Relaxed structures: Fd-3m ScNi2(110) on Cmcm HfTe5(010)

5 cells of ScNi2(110) on 3 of HfTe5(010), with [1-11] along [100]; the film is strained by +1.2% and −1.8% in the plane and +0.5% along its normal. The learned potential PET-MAD placed the film on the substrate, for up to three pairs of terminations. DFT then relaxed up to 6 Å on each side of the interface, with the rest of the substrate held and the rest of the film rigid, and the same atoms of each slab alone.

The interface (12 Hf, 100 Ni, 50 Sc and 60 Te atoms), relaxed in r2SCAN+rVV10:
222
Lattice="-11.9834 0 0 -3.9945 -13.7101 0 0 0 38.4" pbc="T T F"
Te -13.984 -11.668 7.107
Te -9.989 -11.668 7.107
Te -5.995 -11.668 7.107
Te -13.988 -8.912 7.098
Te -9.994 -8.912 7.098
Te -5.999 -8.912 7.098
Te -11.984 -3.416 8.435
Te -7.99 -3.416 8.435
Te -3.995 -3.416 8.435
Hf -11.989 -10.28 8.788
Hf -7.994 -10.28 8.788
Hf -4 -10.28 8.788
Te -9.992 -5.984 9.131
Te -5.997 -5.984 9.131
Te -2.003 -5.984 9.131
Te -9.994 -0.87 9.133
Te -6 -0.87 9.133
Te -2.005 -0.87 9.133
Te -11.986 -12.823 10.33
Te -7.992 -12.823 10.33
Te -3.997 -12.823 10.33
Te -11.991 -7.738 10.329
Te -7.997 -7.738 10.329
Te -4.002 -7.738 10.329
Hf -9.984 -3.427 10.641
Hf -5.989 -3.427 10.641
Hf -1.995 -3.427 10.641
Te -13.985 -10.268 10.98
Te -9.991 -10.268 10.98
Te -5.996 -10.268 10.98
Te -11.983 -4.807 12.323
Te -7.989 -4.807 12.323
Te -3.994 -4.807 12.323
Te -11.983 -2.048 12.323
Te -7.989 -2.048 12.323
Te -3.994 -2.048 12.323
Te -11.983 -11.662 14.43
Te -7.989 -11.662 14.43
Te -3.994 -11.662 14.43
Te -11.983 -8.903 14.43
Te -7.989 -8.903 14.43
Te -3.994 -8.903 14.43
Te -10.088 -3.579 15.63
Te -2.267 -3.409 15.707
Te -6.062 -3.56 15.765
Hf -9.986 -10.321 16.029
Hf -5.995 -10.285 16.032
Hf -13.972 -10.238 16.086
Te -12.409 -5.978 16.242
Te -8.126 -0.953 16.288
Te -3.983 -0.977 16.261
Te -11.839 -0.874 16.255
Te -8.104 -6.109 16.381
Te -4.223 -5.882 16.434
Te -5.915 -12.909 17.326
Te -10.158 -12.853 17.359
Te -10.018 -7.901 17.576
Te -6.034 -7.811 17.615
Hf -12.158 -3.433 17.692
Te -13.923 -7.857 17.792
Hf -8.157 -3.521 17.779
Hf -4.147 -3.356 18.007
Te -7.935 -10.62 18.27
Te -4.017 -10.374 18.284
Te -11.964 -10.393 18.53
Te -14.079 -12.991 19.119
Te -10.302 -5.261 19.249
Te -2.185 -4.979 19.302
Te -6.08 -1.665 19.294
Te -10.114 -2.233 19.494
Te -1.667 -1.585 19.587
Te -6.598 -5.06 19.653
Ni -12.567 -8.407 20.196
Sc -9.996 -9.027 20.44
Ni -12.194 -12.129 20.515
Ni -12.149 -3.94 20.529
Ni -8.114 -10.81 20.646
Ni -4.194 -9.486 20.59
Ni -8.385 -6.719 20.645
Ni -4.246 -5.171 20.647
Ni -7.908 -2.761 20.589
Ni -4.015 -1.418 20.634
Ni -4.063 -13.489 20.661
Sc -5.663 -11.554 21.507
Sc -14.587 -11.392 21.599
Sc -6.872 -8.678 21.59
Sc -6.566 -0.362 21.729
Ni -10.137 -11.471 21.803
Ni -12.157 -10.115 21.796
Sc -13.698 -6.198 21.75
Sc -5.623 -3.274 21.847
Sc -2.593 -3.304 21.81
Sc -9.605 -0.558 21.809
Ni -8.154 -12.879 21.885
Ni -14.201 -8.792 21.907
Ni -4.182 -7.422 21.888
Sc -10.6 -6.168 21.909
Ni -6.163 -6.079 21.945
Ni -10.125 -3.304 21.895
Ni -2.13 -0.476 21.9
Ni -8.133 -4.673 22.032
Ni -12.151 -1.917 21.955
Ni -12.145 -8.039 22.835
Ni -4.228 -9.501 22.939
Ni -4.096 -13.502 23.019
Ni -12.133 -12.18 22.952
Ni -8.097 -10.785 22.959
Ni -8.199 -6.786 23.045
Ni -4.134 -5.369 23.037
Ni -12.154 -4.045 22.993
Ni -8.103 -2.533 23.016
Ni -4.144 -1.217 23.031
Sc -10.509 -9.926 23.884
Sc -6.611 -12.819 24.139
Ni -14.11 -12.852 24.21
Sc -9.63 -12.789 24.225
Ni -4.12 -11.483 24.196
Sc -13.564 -10.178 24.18
Ni -6.146 -10.154 24.181
Sc -5.676 -7.461 24.152
Sc -2.689 -7.44 24.233
Ni -12.179 -6.054 24.21
Sc -6.665 -4.684 24.228
Ni -2.159 -4.668 24.215
Sc -9.624 -4.619 24.212
Ni -4.146 -3.282 24.23
Sc -10.659 -1.901 24.184
Ni -6.132 -1.871 24.221
Sc -1.628 -1.887 24.21
Ni -8.113 -0.506 24.207
Ni -8.11 -8.769 24.263
Ni -10.15 -7.361 24.288
Ni -4.125 -13.542 25.418
Ni -12.111 -12.157 25.389
Ni -8.136 -10.829 25.407
Ni -4.151 -9.454 25.401
Ni -12.159 -8.115 25.358
Ni -8.145 -6.71 25.431
Ni -4.149 -5.338 25.423
Ni -12.145 -3.981 25.411
Ni -8.13 -2.568 25.42
Ni -4.147 -1.216 25.418
Ni -8.136 -12.875 26.615
Sc -14.642 -11.497 26.616
Ni -10.139 -11.508 26.616
Sc -5.633 -11.513 26.616
Ni -12.131 -10.133 26.615
Ni -14.133 -8.766 26.616
Sc -9.628 -8.771 26.616
Sc -6.653 -8.755 26.616
Ni -4.142 -7.391 26.615
Sc -13.622 -6.029 26.616
Sc -10.647 -6.013 26.616
Ni -6.144 -6.024 26.616
Ni -8.136 -4.649 26.615
Ni -10.139 -3.282 26.616
Sc -5.633 -3.287 26.616
Sc -2.658 -3.27 26.616
Ni -12.131 -1.907 26.615
Sc -9.628 -0.544 26.616
Sc -6.653 -0.528 26.616
Ni -2.15 -0.54 26.616
Ni -4.139 -13.55 27.825
Ni -12.141 -12.202 27.828
Ni -8.133 -10.808 27.825
Ni -4.152 -9.46 27.828
Ni -12.128 -8.066 27.825
Ni -8.147 -6.718 27.828
Ni -4.139 -5.324 27.825
Ni -12.141 -3.975 27.828
Ni -8.133 -2.582 27.825
Ni -4.152 -1.234 27.828
Sc -9.606 -12.872 28.946
Sc -6.664 -12.883 28.947
Sc -13.601 -10.13 28.946
Sc -10.658 -10.141 28.947
Sc -5.612 -7.388 28.946
Sc -2.669 -7.399 28.947
Sc -6.664 -4.657 28.947
Sc -9.606 -4.646 28.946
Sc -10.658 -1.915 28.947
Sc -1.617 -1.904 28.946
Ni -14.133 -12.877 29.035
Ni -4.144 -11.505 29.037
Ni -6.144 -10.135 29.035
Ni -8.138 -8.763 29.037
Ni -10.138 -7.393 29.035
Ni -12.133 -6.021 29.037
Ni -2.149 -4.651 29.035
Ni -4.144 -3.279 29.037
Ni -6.144 -1.909 29.035
Ni -8.138 -0.537 29.037
Ni -4.067 -13.471 30.342
Ni -12.214 -12.285 30.341
Ni -8.062 -10.729 30.342
Ni -4.225 -9.543 30.341
Ni -12.056 -7.987 30.342
Ni -8.22 -6.801 30.341
Ni -4.067 -5.245 30.342
Ni -12.214 -4.059 30.341
Ni -8.062 -2.503 30.342
Ni -4.225 -1.317 30.341
Ni -10.138 -11.51 31.138
Ni -14.132 -8.768 31.138
Ni -6.143 -6.026 31.138
Ni -10.138 -3.284 31.138
Ni -2.149 -0.542 31.138
Ni -8.137 -12.876 31.195
Ni -12.131 -10.134 31.195
Ni -4.142 -7.392 31.195
Ni -8.137 -4.65 31.195
Ni -12.131 -1.908 31.195
Sc -5.702 -11.621 31.353
Sc -14.566 -11.393 31.352
Sc -9.697 -8.879 31.353
Sc -6.577 -8.651 31.352
Sc -13.691 -6.137 31.353
Sc -10.571 -5.909 31.352
Sc -5.702 -3.395 31.353
Sc -2.582 -3.167 31.352
Sc -9.697 -0.653 31.353
Sc -6.577 -0.425 31.352

The strained slab of Fd-3m ScNi2(110) alone (100 Ni and 50 Sc atoms), relaxed in r2SCAN+rVV10:
150
Lattice="-11.9834 0 0 -3.9945 -13.7101 0 0 0 24" pbc="T T F"
Ni -4.069 -13.412 6.678
Ni -12.237 -12.333 6.678
Ni -8.064 -10.67 6.678
Ni -4.248 -9.591 6.679
Ni -12.058 -7.928 6.678
Ni -8.243 -6.849 6.679
Ni -4.07 -5.186 6.678
Ni -12.236 -4.108 6.679
Ni -8.064 -2.444 6.678
Ni -4.248 -1.365 6.678
Sc -5.702 -11.576 7.608
Sc -14.597 -11.427 7.609
Sc -9.697 -8.835 7.607
Sc -6.609 -8.685 7.609
Sc -13.692 -6.092 7.607
Sc -10.604 -5.944 7.614
Sc -5.702 -3.35 7.608
Sc -2.614 -3.201 7.608
Sc -9.697 -0.608 7.607
Sc -6.609 -0.459 7.609
Ni -8.152 -12.872 7.781
Ni -10.15 -11.502 7.816
Ni -12.147 -10.13 7.781
Ni -14.145 -8.76 7.816
Ni -4.158 -7.388 7.781
Ni -6.156 -6.018 7.817
Ni -8.152 -4.646 7.782
Ni -10.15 -3.276 7.817
Ni -12.147 -1.904 7.781
Ni -2.161 -0.533 7.816
Ni -4.152 -13.561 8.951
Ni -12.154 -12.183 8.952
Ni -8.146 -10.819 8.951
Ni -4.165 -9.441 8.952
Ni -12.141 -8.077 8.952
Ni -8.16 -6.699 8.952
Ni -4.152 -5.335 8.951
Ni -12.154 -3.957 8.952
Ni -8.146 -2.593 8.951
Ni -4.165 -1.215 8.952
Ni -14.145 -12.872 10.139
Sc -9.647 -12.886 10.147
Sc -6.659 -12.859 10.146
Ni -4.159 -11.501 10.137
Sc -13.641 -10.144 10.147
Sc -10.653 -10.116 10.146
Ni -6.156 -10.13 10.139
Ni -8.153 -8.759 10.137
Ni -10.15 -7.388 10.14
Sc -5.652 -7.402 10.147
Sc -2.664 -7.375 10.146
Ni -12.148 -6.017 10.137
Sc -9.646 -4.659 10.148
Sc -6.658 -4.632 10.146
Ni -2.162 -4.646 10.139
Ni -4.158 -3.275 10.137
Sc -10.653 -1.89 10.146
Ni -6.156 -1.904 10.139
Sc -1.658 -1.918 10.147
Ni -8.153 -0.533 10.137
Ni -4.155 -13.551 11.352
Ni -12.152 -12.194 11.353
Ni -8.15 -10.809 11.352
Ni -4.163 -9.451 11.353
Ni -12.144 -8.067 11.353
Ni -8.158 -6.71 11.353
Ni -4.155 -5.325 11.352
Ni -12.152 -3.967 11.353
Ni -8.15 -2.583 11.352
Ni -4.163 -1.225 11.353
Ni -8.149 -12.872 12.561
Sc -14.655 -11.493 12.562
Ni -10.151 -11.505 12.562
Sc -5.646 -11.509 12.562
Ni -12.143 -10.13 12.561
Ni -14.146 -8.763 12.562
Sc -9.64 -8.767 12.562
Sc -6.666 -8.751 12.562
Ni -4.154 -7.388 12.561
Sc -13.635 -6.025 12.562
Sc -10.66 -6.009 12.562
Ni -6.157 -6.021 12.562
Ni -8.149 -4.646 12.561
Ni -10.151 -3.279 12.562
Sc -5.646 -3.283 12.562
Sc -2.671 -3.267 12.562
Ni -12.143 -1.904 12.561
Sc -9.64 -0.541 12.562
Sc -6.666 -0.525 12.562
Ni -2.162 -0.536 12.562
Ni -4.152 -13.547 13.772
Ni -12.154 -12.198 13.774
Ni -8.146 -10.805 13.772
Ni -4.165 -9.456 13.774
Ni -12.141 -8.063 13.772
Ni -8.159 -6.714 13.774
Ni -4.152 -5.321 13.772
Ni -12.154 -3.972 13.774
Ni -8.146 -2.579 13.772
Ni -4.165 -1.23 13.774
Sc -9.619 -12.868 14.892
Sc -6.677 -12.879 14.894
Sc -13.614 -10.126 14.892
Sc -10.671 -10.137 14.894
Sc -5.625 -7.384 14.892
Sc -2.682 -7.395 14.894
Sc -6.677 -4.653 14.894
Sc -9.619 -4.642 14.892
Sc -10.671 -1.911 14.894
Sc -1.63 -1.9 14.892
Ni -14.146 -12.874 14.981
Ni -4.157 -11.502 14.983
Ni -6.157 -10.132 14.981
Ni -8.151 -8.76 14.983
Ni -10.151 -7.39 14.981
Ni -12.145 -6.018 14.983
Ni -2.162 -4.648 14.981
Ni -4.157 -3.275 14.983
Ni -6.157 -1.906 14.981
Ni -8.151 -0.533 14.983
Ni -4.08 -13.467 16.288
Ni -12.227 -12.281 16.288
Ni -8.074 -10.725 16.288
Ni -4.238 -9.539 16.288
Ni -12.069 -7.983 16.288
Ni -8.233 -6.797 16.288
Ni -4.08 -5.241 16.288
Ni -12.227 -4.055 16.288
Ni -8.074 -2.499 16.288
Ni -4.238 -1.313 16.288
Ni -8.15 -12.873 17.141
Ni -10.15 -11.506 17.085
Ni -12.144 -10.131 17.141
Ni -14.145 -8.764 17.085
Ni -4.155 -7.389 17.141
Ni -6.156 -6.022 17.085
Ni -8.15 -4.647 17.141
Ni -10.15 -3.28 17.085
Ni -12.144 -1.905 17.141
Ni -2.161 -0.538 17.085
Sc -5.715 -11.618 17.299
Sc -14.578 -11.389 17.298
Sc -9.71 -8.875 17.299
Sc -6.589 -8.648 17.298
Sc -13.704 -6.133 17.299
Sc -10.584 -5.905 17.298
Sc -5.715 -3.392 17.299
Sc -2.595 -3.163 17.298
Sc -9.709 -0.649 17.299
Sc -6.589 -0.421 17.298

The interface (12 Hf, 100 Ni, 50 Sc and 60 Te atoms), relaxed in r2SCAN+rVV10:
222
Lattice="-11.9834 0 0 -3.9945 -13.7101 0 0 0 38.4" pbc="T T F"
Te -13.984 -11.668 6.874
Te -9.989 -11.668 6.874
Te -5.995 -11.668 6.874
Te -13.988 -8.912 6.864
Te -9.994 -8.912 6.864
Te -5.999 -8.912 6.864
Te -11.984 -3.416 8.201
Te -7.99 -3.416 8.201
Te -3.995 -3.416 8.201
Hf -11.989 -10.28 8.554
Hf -7.994 -10.28 8.554
Hf -4 -10.28 8.554
Te -9.992 -5.984 8.897
Te -5.997 -5.984 8.897
Te -2.003 -5.984 8.897
Te -9.994 -0.87 8.899
Te -6 -0.87 8.899
Te -2.005 -0.87 8.899
Te -11.986 -12.823 10.096
Te -7.992 -12.823 10.096
Te -3.997 -12.823 10.096
Te -11.991 -7.738 10.095
Te -7.997 -7.738 10.095
Te -4.002 -7.738 10.095
Hf -9.984 -3.427 10.407
Hf -5.989 -3.427 10.407
Hf -1.995 -3.427 10.407
Te -13.985 -10.268 10.746
Te -9.991 -10.268 10.746
Te -5.996 -10.268 10.746
Te -11.983 -4.807 12.089
Te -7.989 -4.807 12.089
Te -3.994 -4.807 12.089
Te -11.983 -2.048 12.089
Te -7.989 -2.048 12.089
Te -3.994 -2.048 12.089
Te -11.983 -11.662 14.196
Te -7.989 -11.662 14.196
Te -3.994 -11.662 14.196
Te -11.983 -8.903 14.196
Te -7.989 -8.903 14.196
Te -3.994 -8.903 14.196
Te -2.095 -3.452 15.305
Te -5.771 -3.22 15.482
Te -9.562 -3.403 15.585
Te -11.652 -0.854 15.673
Hf -13.972 -10.373 15.784
Hf -9.993 -10.192 15.778
Hf -5.991 -10.266 15.908
Te -4.002 -0.838 15.915
Te -7.636 -5.527 16.14
Te -12.293 -5.989 16.162
Te -7.891 -0.782 16.333
Te -3.698 -6.034 16.471
Te -10.004 -7.468 16.646
Hf -11.993 -3.305 17.158
Te -9.839 -12.653 17.263
Te -14.136 -12.857 17.375
Te -5.838 -7.721 17.375
Hf -3.863 -3.301 17.626
Hf -7.416 -3.199 17.808
Te -3.748 -10.071 17.904
Te -11.945 -10.451 18.02
Te -6.176 -12.316 18.206
Te -8.106 -9.878 18.184
Te -1.701 -1.357 18.541
Te -5.701 -5.081 19.44
Te -9.752 -2.583 19.403
Te -5.622 -1.435 19.408
Te -13.71 -7.904 19.544
Te -1.691 -4.304 19.451
Te -9.725 -6.625 19.62
Sc -8.29 -12.358 20.141
Sc -7.164 -7.822 20.119
Sc -11.369 -12.912 20.743
Ni -5.748 -11.514 20.803
Sc -3.307 -10.234 20.79
Sc -12.117 -9.998 20.885
Ni -7.712 -1.845 20.894
Sc -12.167 -1.744 20.934
Ni -7.709 -10.105 20.982
Ni -9.677 -8.78 21.023
Sc -4.218 -7.271 21.021
Sc -11.233 -4.65 21.049
Ni -3.72 -4.568 21.021
Sc -3.233 -1.802 21.033
Ni -9.76 -0.45 20.983
Ni -11.69 -7.387 21.11
Sc -8.12 -4.66 21.069
Ni -5.722 -3.232 21.116
Ni -3.737 -12.821 21.16
Ni -13.698 -6.008 21.193
Ni -9.791 -10.894 21.942
Ni -5.623 -9.395 21.917
Ni -5.789 -13.508 22.045
Ni -13.629 -12.086 21.983
Ni -1.688 -3.837 22.094
Ni -9.688 -2.568 22.08
Ni -5.733 -1.134 22.12
Ni -13.712 -8.099 22.17
Ni -9.688 -6.657 22.185
Ni -5.708 -5.305 22.183
Sc -7.317 -11.564 23.101
Sc -8.086 -8.652 23.149
Ni -9.738 -12.843 23.258
Ni -11.704 -11.465 23.256
Sc -4.293 -11.431 23.318
Ni -13.719 -10.13 23.29
Ni -3.718 -8.756 23.29
Ni -5.703 -7.37 23.265
Ni -9.696 -4.599 23.34
Ni -11.688 -3.21 23.305
Ni -1.69 -1.82 23.301
Sc -8.221 -0.451 23.285
Ni -3.75 -0.511 23.322
Sc -11.107 -8.765 23.362
Sc -12.194 -6.025 23.424
Ni -7.679 -5.962 23.353
Sc -3.17 -5.983 23.405
Sc -4.224 -3.252 23.373
Sc -7.193 -3.183 23.389
Sc -11.182 -0.454 23.369
Ni -5.733 -13.512 24.507
Ni -13.69 -12.155 24.497
Ni -9.691 -10.781 24.473
Ni -5.734 -9.43 24.466
Ni -13.711 -8.088 24.539
Ni -5.696 -5.333 24.546
Ni -1.7 -3.895 24.514
Ni -9.698 -2.539 24.506
Ni -5.717 -1.158 24.526
Ni -9.683 -6.662 24.55
Ni -15.698 -12.83 25.717
Sc -11.17 -12.838 25.705
Sc -8.198 -12.787 25.689
Ni -5.718 -11.459 25.708
Sc -12.218 -10.107 25.722
Ni -7.709 -10.099 25.672
Sc -3.202 -10.115 25.72
Ni -9.695 -8.737 25.712
Ni -11.696 -7.367 25.742
Sc -7.216 -7.396 25.706
Sc -4.249 -7.378 25.728
Ni -13.691 -5.982 25.731
Sc -11.173 -4.593 25.75
Sc -8.204 -4.629 25.737
Ni -3.704 -4.607 25.74
Ni -5.703 -3.24 25.732
Sc -12.213 -1.854 25.733
Ni -7.705 -1.861 25.736
Sc -3.201 -1.846 25.733
Ni -9.694 -0.492 25.728
Ni -5.71 -13.527 26.922
Ni -13.692 -12.147 26.922
Ni -9.705 -10.785 26.922
Ni -5.703 -9.405 26.922
Ni -13.699 -8.043 26.922
Ni -9.697 -6.663 26.922
Ni -5.71 -5.301 26.922
Ni -1.708 -3.921 26.922
Ni -9.705 -2.559 26.922
Ni -5.703 -1.179 26.922
Ni -9.699 -12.837 28.139
Ni -11.697 -11.467 28.143
Ni -13.693 -10.095 28.139
Ni -3.708 -8.725 28.143
Ni -5.705 -7.353 28.139
Ni -7.703 -5.983 28.143
Ni -9.699 -4.611 28.139
Ni -11.697 -3.241 28.143
Ni -1.71 -1.869 28.139
Ni -3.708 -0.499 28.143
Sc -7.194 -11.477 28.156
Sc -4.215 -11.456 28.157
Sc -11.189 -8.736 28.156
Sc -8.21 -8.714 28.157
Sc -12.204 -5.972 28.157
Sc -3.2 -5.994 28.156
Sc -7.194 -3.251 28.156
Sc -4.215 -3.23 28.157
Sc -11.189 -0.509 28.156
Sc -8.21 -0.488 28.157
Ni -5.715 -13.531 29.313
Ni -13.684 -12.143 29.314
Ni -9.709 -10.789 29.313
Ni -5.695 -9.401 29.314
Ni -13.704 -8.047 29.313
Ni -9.69 -6.659 29.314
Ni -5.715 -5.305 29.313
Ni -1.701 -3.917 29.314
Ni -9.709 -2.563 29.313
Ni -5.695 -1.175 29.314
Ni -15.691 -12.838 30.466
Ni -5.704 -11.467 30.49
Ni -7.702 -10.096 30.466
Ni -9.699 -8.725 30.49
Ni -11.696 -7.354 30.466
Ni -13.693 -5.983 30.49
Ni -3.707 -4.612 30.466
Ni -5.704 -3.241 30.49
Ni -7.702 -1.87 30.466
Ni -9.699 -0.499 30.49
Sc -11.245 -12.918 30.693
Sc -8.155 -12.76 30.689
Sc -3.256 -10.176 30.693
Sc -12.149 -10.018 30.689
Sc -7.251 -7.434 30.693
Sc -4.16 -7.276 30.689
Sc -11.245 -4.692 30.693
Sc -8.155 -4.534 30.689
Sc -3.256 -1.95 30.693
Sc -12.149 -1.792 30.689
Ni -5.792 -13.653 31.597
Ni -13.608 -12.024 31.596
Ni -9.787 -10.911 31.597
Ni -5.619 -9.282 31.596
Ni -13.781 -8.169 31.597
Ni -9.613 -6.54 31.596
Ni -5.792 -5.427 31.597
Ni -1.624 -3.798 31.596
Ni -9.787 -2.685 31.597
Ni -5.619 -1.056 31.596

The strained slab of Fd-3m ScNi2(110) alone (100 Ni and 50 Sc atoms), relaxed in r2SCAN+rVV10:
150
Lattice="-11.9834 0 0 -3.9945 -13.7101 0 0 0 24" pbc="T T F"
Sc -11.25 -12.946 6.674
Sc -8.129 -12.722 6.674
Sc -3.26 -10.204 6.674
Sc -12.124 -9.979 6.675
Sc -7.255 -7.461 6.674
Sc -4.134 -7.237 6.674
Sc -11.249 -4.72 6.674
Sc -8.129 -4.495 6.674
Sc -3.26 -1.978 6.674
Sc -12.123 -1.753 6.674
Ni -5.695 -11.462 6.833
Ni -9.689 -8.72 6.833
Ni -13.684 -5.978 6.833
Ni -5.695 -3.236 6.833
Ni -9.689 -0.494 6.833
Ni -15.681 -12.833 6.893
Ni -7.692 -10.091 6.894
Ni -11.686 -7.349 6.893
Ni -3.697 -4.607 6.893
Ni -7.692 -1.865 6.893
Ni -5.776 -13.604 7.696
Ni -13.603 -12.062 7.696
Ni -9.77 -10.862 7.696
Ni -5.614 -9.32 7.696
Ni -13.765 -8.12 7.696
Ni -9.608 -6.578 7.696
Ni -5.776 -5.378 7.696
Ni -1.619 -3.836 7.696
Ni -9.77 -2.637 7.696
Ni -5.614 -1.094 7.696
Ni -9.689 -12.833 8.994
Ni -11.687 -11.462 9.008
Ni -13.684 -10.091 8.994
Ni -3.698 -8.72 9.008
Ni -5.694 -7.349 8.993
Ni -7.692 -5.978 9.008
Ni -9.689 -4.607 8.994
Ni -11.687 -3.236 9.008
Ni -1.7 -1.865 8.994
Ni -3.698 -0.494 9.008
Sc -7.17 -11.458 9.081
Sc -4.22 -11.467 9.081
Sc -11.163 -8.715 9.081
Sc -8.213 -8.725 9.081
Sc -12.209 -5.983 9.081
Sc -3.176 -5.973 9.081
Sc -7.17 -3.231 9.081
Sc -4.22 -3.241 9.081
Sc -11.164 -0.489 9.081
Sc -8.214 -0.499 9.081
Ni -5.697 -13.53 10.209
Ni -13.683 -12.136 10.209
Ni -9.691 -10.788 10.209
Ni -5.694 -9.393 10.209
Ni -13.686 -8.046 10.209
Ni -9.688 -6.652 10.209
Ni -5.697 -5.304 10.209
Ni -1.699 -3.909 10.209
Ni -9.691 -2.562 10.209
Ni -5.694 -1.167 10.209
Ni -15.682 -12.833 11.434
Sc -11.17 -12.827 11.436
Sc -8.211 -12.838 11.436
Ni -5.695 -11.462 11.428
Sc -12.205 -10.095 11.435
Ni -7.693 -10.091 11.434
Sc -3.181 -10.086 11.436
Ni -9.69 -8.72 11.428
Sc -4.216 -7.354 11.436
Ni -11.687 -7.349 11.434
Sc -7.175 -7.343 11.437
Ni -13.684 -5.978 11.428
Sc -11.17 -4.602 11.436
Sc -8.211 -4.612 11.436
Ni -3.698 -4.607 11.434
Ni -5.695 -3.236 11.428
Sc -12.205 -1.87 11.436
Ni -7.693 -1.865 11.434
Sc -3.181 -1.859 11.436
Ni -9.69 -0.494 11.428
Ni -5.7 -13.523 12.624
Ni -13.681 -12.143 12.624
Ni -9.695 -10.781 12.624
Ni -5.692 -9.401 12.624
Ni -13.689 -8.039 12.624
Ni -9.687 -6.659 12.624
Ni -5.7 -5.297 12.624
Ni -1.698 -3.917 12.624
Ni -9.695 -2.555 12.624
Ni -5.692 -1.175 12.624
Ni -9.689 -12.832 13.841
Ni -11.687 -11.462 13.845
Ni -13.683 -10.091 13.841
Ni -3.698 -8.72 13.845
Ni -5.694 -7.348 13.841
Ni -7.693 -5.978 13.845
Ni -9.689 -4.606 13.841
Ni -11.687 -3.236 13.845
Ni -1.7 -1.864 13.841
Ni -3.698 -0.494 13.845
Sc -7.184 -11.473 13.858
Sc -4.205 -11.451 13.859
Sc -11.178 -8.731 13.858
Sc -8.199 -8.709 13.859
Sc -12.194 -5.967 13.859
Sc -3.189 -5.989 13.858
Sc -7.184 -3.247 13.858
Sc -4.205 -3.225 13.859
Sc -11.179 -0.505 13.858
Sc -8.199 -0.483 13.859
Ni -5.704 -13.527 15.016
Ni -13.674 -12.138 15.016
Ni -9.699 -10.785 15.016
Ni -5.685 -9.396 15.016
Ni -13.694 -8.043 15.016
Ni -9.679 -6.654 15.016
Ni -5.705 -5.3 15.016
Ni -1.69 -3.912 15.016
Ni -9.699 -2.558 15.016
Ni -5.685 -1.17 15.016
Ni -15.68 -12.834 16.169
Ni -5.694 -11.462 16.192
Ni -7.691 -10.092 16.169
Ni -9.688 -8.72 16.192
Ni -11.686 -7.35 16.169
Ni -13.683 -5.978 16.192
Ni -3.697 -4.608 16.169
Ni -5.694 -3.236 16.192
Ni -7.691 -1.866 16.169
Ni -9.688 -0.494 16.192
Sc -11.235 -12.914 16.395
Sc -8.144 -12.755 16.391
Sc -3.246 -10.172 16.395
Sc -12.139 -10.013 16.391
Sc -7.24 -7.43 16.395
Sc -4.15 -7.271 16.391
Sc -11.235 -4.688 16.395
Sc -8.144 -4.529 16.391
Sc -3.246 -1.946 16.395
Sc -12.139 -1.787 16.391
Ni -5.782 -13.648 17.299
Ni -13.597 -12.02 17.299
Ni -9.776 -10.906 17.299
Ni -5.608 -9.278 17.299
Ni -13.771 -8.164 17.299
Ni -9.603 -6.536 17.299
Ni -5.782 -5.422 17.299
Ni -1.614 -3.794 17.299
Ni -9.776 -2.68 17.299
Ni -5.608 -1.052 17.299
